Relaxed structures: YSeI

Biaxial strain was applied to YSeI in the (001) plane. Positive strain is tensile. Indices refer to the conventional cell of the ordered crystal (Pmmn). The atoms and the rest of the lattice relaxed, so that the only stress is the imposed one.

YSeI (Pmmn), relaxed in LDA (our DFT code):
{"group": "Pmmn", "origin": 2, "cell": {"a": 4.131, "b": 5.548, "c": 8.589}, "sites": [["I", "2b", 0.25, 0.75, 0.3772], ["Se", "2b", 0.25, 0.75, 0.9045], ["Y", "2a", 0.25, 0.25, 0.8733]]}

YSeI (Pmmn), relaxed in sX-LDA (VASP):
{"group": "Pmmn", "origin": 2, "cell": {"a": 4.172, "b": 5.55, "c": 8.797}, "sites": [["I", "2b", 0.25, 0.75, 0.3716], ["Se", "2b", 0.25, 0.75, 0.9118], ["Y", "2a", 0.25, 0.25, 0.8721]]}

YSeI (Pmmn), relaxed in optB88-vdW (CP2K):
{"group": "Pmmn", "origin": 2, "cell": {"a": 4.219, "b": 5.668, "c": 8.844}, "sites": [["I", "2b", 0.25, 0.75, 0.3724], ["Se", "2b", 0.25, 0.75, 0.9051], ["Y", "2a", 0.25, 0.25, 0.8748]]}

YSeI (Pmmn), -1% biaxial strain in the (001) plane, relaxed in HSE06+D3 (VASP):
{"group": "Pmmn", "origin": 2, "cell": {"a": 4.183, "b": 5.556, "c": 9.315}, "sites": [["I", "2b", 0.25, 0.75, 0.3591], ["Se", "2b", 0.25, 0.75, 0.917], ["Y", "2a", 0.25, 0.25, 0.875]]}

YSeI (Pmmn), -1% biaxial strain in the (001) plane, relaxed in rVV10 (Quantum ESPRESSO):
{"group": "Pmmn", "origin": 2, "cell": {"a": 4.214, "b": 5.638, "c": 8.806}, "sites": [["I", "2b", 0.25, 0.75, 0.3799], ["Se", "2b", 0.25, 0.75, 0.9052], ["Y", "2a", 0.25, 0.25, 0.8703]]}

YSeI (Pmmn), -1% biaxial strain in the (001) plane, relaxed in r2SCAN+D3(BJ) (our DFT code):
{"group": "Pmmn", "origin": 2, "cell": {"a": 4.185, "b": 5.573, "c": 9.045}, "sites": [["I", "2b", 0.25, 0.75, 0.3686], ["Se", "2b", 0.25, 0.75, 0.912], ["Y", "2a", 0.25, 0.25, 0.8729]]}

YSeI (Pmmn), -1% biaxial strain in the (001) plane, relaxed in LDA (our DFT code):
{"group": "Pmmn", "origin": 2, "cell": {"a": 4.09, "b": 5.493, "c": 8.72}, "sites": [["I", "2b", 0.25, 0.75, 0.3755], ["Se", "2b", 0.25, 0.75, 0.9063], ["Y", "2a", 0.25, 0.25, 0.8726]]}

YSeI (Pmmn), -1% biaxial strain in the (001) plane, relaxed in sX-LDA (VASP):
{"group": "Pmmn", "origin": 2, "cell": {"a": 4.13, "b": 5.494, "c": 8.936}, "sites": [["I", "2b", 0.25, 0.75, 0.37], ["Se", "2b", 0.25, 0.75, 0.9138], ["Y", "2a", 0.25, 0.25, 0.8714]]}

YSeI (Pmmn), -1% biaxial strain in the (001) plane, relaxed in optB88-vdW (CP2K):
{"group": "Pmmn", "origin": 2, "cell": {"a": 4.177, "b": 5.612, "c": 8.97}, "sites": [["I", "2b", 0.25, 0.75, 0.3709], ["Se", "2b", 0.25, 0.75, 0.9066], ["Y", "2a", 0.25, 0.25, 0.8741]]}

YSeI (Pmmn), -2% biaxial strain in the (001) plane, relaxed in HSE06+D3 (VASP):
{"group": "Pmmn", "origin": 2, "cell": {"a": 4.141, "b": 5.5, "c": 9.444}, "sites": [["I", "2b", 0.25, 0.75, 0.3582], ["Se", "2b", 0.25, 0.75, 0.9188], ["Y", "2a", 0.25, 0.25, 0.874]]}

YSeI (Pmmn), -2% biaxial strain in the (001) plane, relaxed in rVV10 (Quantum ESPRESSO):
{"group": "Pmmn", "origin": 2, "cell": {"a": 4.171, "b": 5.581, "c": 8.939}, "sites": [["I", "2b", 0.25, 0.75, 0.3784], ["Se", "2b", 0.25, 0.75, 0.9072], ["Y", "2a", 0.25, 0.25, 0.8695]]}

YSeI (Pmmn), -2% biaxial strain in the (001) plane, relaxed in r2SCAN+D3(BJ) (our DFT code):
{"group": "Pmmn", "origin": 2, "cell": {"a": 4.142, "b": 5.517, "c": 9.178}, "sites": [["I", "2b", 0.25, 0.75, 0.3673], ["Se", "2b", 0.25, 0.75, 0.9139], ["Y", "2a", 0.25, 0.25, 0.872]]}

YSeI (Pmmn), -2% biaxial strain in the (001) plane, relaxed in LDA (our DFT code):
{"group": "Pmmn", "origin": 2, "cell": {"a": 4.048, "b": 5.438, "c": 8.855}, "sites": [["I", "2b", 0.25, 0.75, 0.3741], ["Se", "2b", 0.25, 0.75, 0.9084], ["Y", "2a", 0.25, 0.25, 0.8718]]}

YSeI (Pmmn), -2% biaxial strain in the (001) plane, relaxed in sX-LDA (VASP):
{"group": "Pmmn", "origin": 2, "cell": {"a": 4.088, "b": 5.439, "c": 9.075}, "sites": [["I", "2b", 0.25, 0.75, 0.3686], ["Se", "2b", 0.25, 0.75, 0.9159], ["Y", "2a", 0.25, 0.25, 0.8705]]}

YSeI (Pmmn), -2% biaxial strain in the (001) plane, relaxed in optB88-vdW (CP2K):
{"group": "Pmmn", "origin": 2, "cell": {"a": 4.135, "b": 5.555, "c": 9.102}, "sites": [["I", "2b", 0.25, 0.75, 0.3695], ["Se", "2b", 0.25, 0.75, 0.9085], ["Y", "2a", 0.25, 0.25, 0.8734]]}

YSeI (Pmmn), -3% biaxial strain in the (001) plane, relaxed in HSE06+D3 (VASP):
{"group": "Pmmn", "origin": 2, "cell": {"a": 4.099, "b": 5.444, "c": 9.574}, "sites": [["I", "2b", 0.25, 0.75, 0.3575], ["Se", "2b", 0.25, 0.75, 0.9209], ["Y", "2a", 0.25, 0.25, 0.8729]]}

YSeI (Pmmn), -3% biaxial strain in the (001) plane, relaxed in rVV10 (Quantum ESPRESSO):
{"group": "Pmmn", "origin": 2, "cell": {"a": 4.129, "b": 5.524, "c": 9.08}, "sites": [["I", "2b", 0.25, 0.75, 0.3769], ["Se", "2b", 0.25, 0.75, 0.9095], ["Y", "2a", 0.25, 0.25, 0.8685]]}

YSeI (Pmmn), -3% biaxial strain in the (001) plane, relaxed in r2SCAN+D3(BJ) (our DFT code):
{"group": "Pmmn", "origin": 2, "cell": {"a": 4.1, "b": 5.46, "c": 9.316}, "sites": [["I", "2b", 0.25, 0.75, 0.3662], ["Se", "2b", 0.25, 0.75, 0.9161], ["Y", "2a", 0.25, 0.25, 0.871]]}

YSeI (Pmmn), -3% biaxial strain in the (001) plane, relaxed in LDA (our DFT code):
{"group": "Pmmn", "origin": 2, "cell": {"a": 4.007, "b": 5.382, "c": 8.994}, "sites": [["I", "2b", 0.25, 0.75, 0.3728], ["Se", "2b", 0.25, 0.75, 0.9109], ["Y", "2a", 0.25, 0.25, 0.8707]]}

YSeI (Pmmn), -3% biaxial strain in the (001) plane, relaxed in sX-LDA (VASP):
{"group": "Pmmn", "origin": 2, "cell": {"a": 4.046, "b": 5.383, "c": 9.215}, "sites": [["I", "2b", 0.25, 0.75, 0.3676], ["Se", "2b", 0.25, 0.75, 0.9183], ["Y", "2a", 0.25, 0.25, 0.8694]]}

YSeI (Pmmn), -3% biaxial strain in the (001) plane, relaxed in optB88-vdW (CP2K):
{"group": "Pmmn", "origin": 2, "cell": {"a": 4.093, "b": 5.498, "c": 9.245}, "sites": [["I", "2b", 0.25, 0.75, 0.3679], ["Se", "2b", 0.25, 0.75, 0.9107], ["Y", "2a", 0.25, 0.25, 0.8726]]}

YSeI (Pmmn), -3% biaxial strain in the (001) plane, other dimensions held, relaxed in HSE06+D3 (VASP):
{"group": "Pmmn", "origin": 2, "cell": {"a": 4.099, "b": 5.444, "c": 9.192}, "sites": [["I", "2b", 0.25, 0.75, 0.3685], ["Se", "2b", 0.25, 0.75, 0.9155], ["Y", "2a", 0.25, 0.25, 0.87]]}

YSeI (Pmmn), -3% biaxial strain in the (001) plane, other dimensions held, relaxed in rVV10 (Quantum ESPRESSO):
{"group": "Pmmn", "origin": 2, "cell": {"a": 4.129, "b": 5.524, "c": 8.681}, "sites": [["I", "2b", 0.25, 0.75, 0.3869], ["Se", "2b", 0.25, 0.75, 0.9014], ["Y", "2a", 0.25, 0.25, 0.8674]]}

YSeI (Pmmn), -3% biaxial strain in the (001) plane, other dimensions held, relaxed in r2SCAN+D3(BJ) (our DFT code):
{"group": "Pmmn", "origin": 2, "cell": {"a": 4.1, "b": 5.46, "c": 8.91}, "sites": [["I", "2b", 0.25, 0.75, 0.3771], ["Se", "2b", 0.25, 0.75, 0.9093], ["Y", "2a", 0.25, 0.25, 0.8688]]}

YSeI (Pmmn), -3% biaxial strain in the (001) plane, other dimensions held, relaxed in LDA (our DFT code):
{"group": "Pmmn", "origin": 2, "cell": {"a": 4.007, "b": 5.382, "c": 8.589}, "sites": [["I", "2b", 0.25, 0.75, 0.3839], ["Se", "2b", 0.25, 0.75, 0.9029], ["Y", "2a", 0.25, 0.25, 0.869]]}

YSeI (Pmmn), -3% biaxial strain in the (001) plane, other dimensions held, relaxed in sX-LDA (VASP):
{"group": "Pmmn", "origin": 2, "cell": {"a": 4.046, "b": 5.383, "c": 8.799}, "sites": [["I", "2b", 0.25, 0.75, 0.3794], ["Se", "2b", 0.25, 0.75, 0.9114], ["Y", "2a", 0.25, 0.25, 0.8668]]}

YSeI (Pmmn), -3% biaxial strain in the (001) plane, other dimensions held, relaxed in optB88-vdW (CP2K):
{"group": "Pmmn", "origin": 2, "cell": {"a": 4.093, "b": 5.498, "c": 8.845}, "sites": [["I", "2b", 0.25, 0.75, 0.3784], ["Se", "2b", 0.25, 0.75, 0.9032], ["Y", "2a", 0.25, 0.25, 0.8709]]}
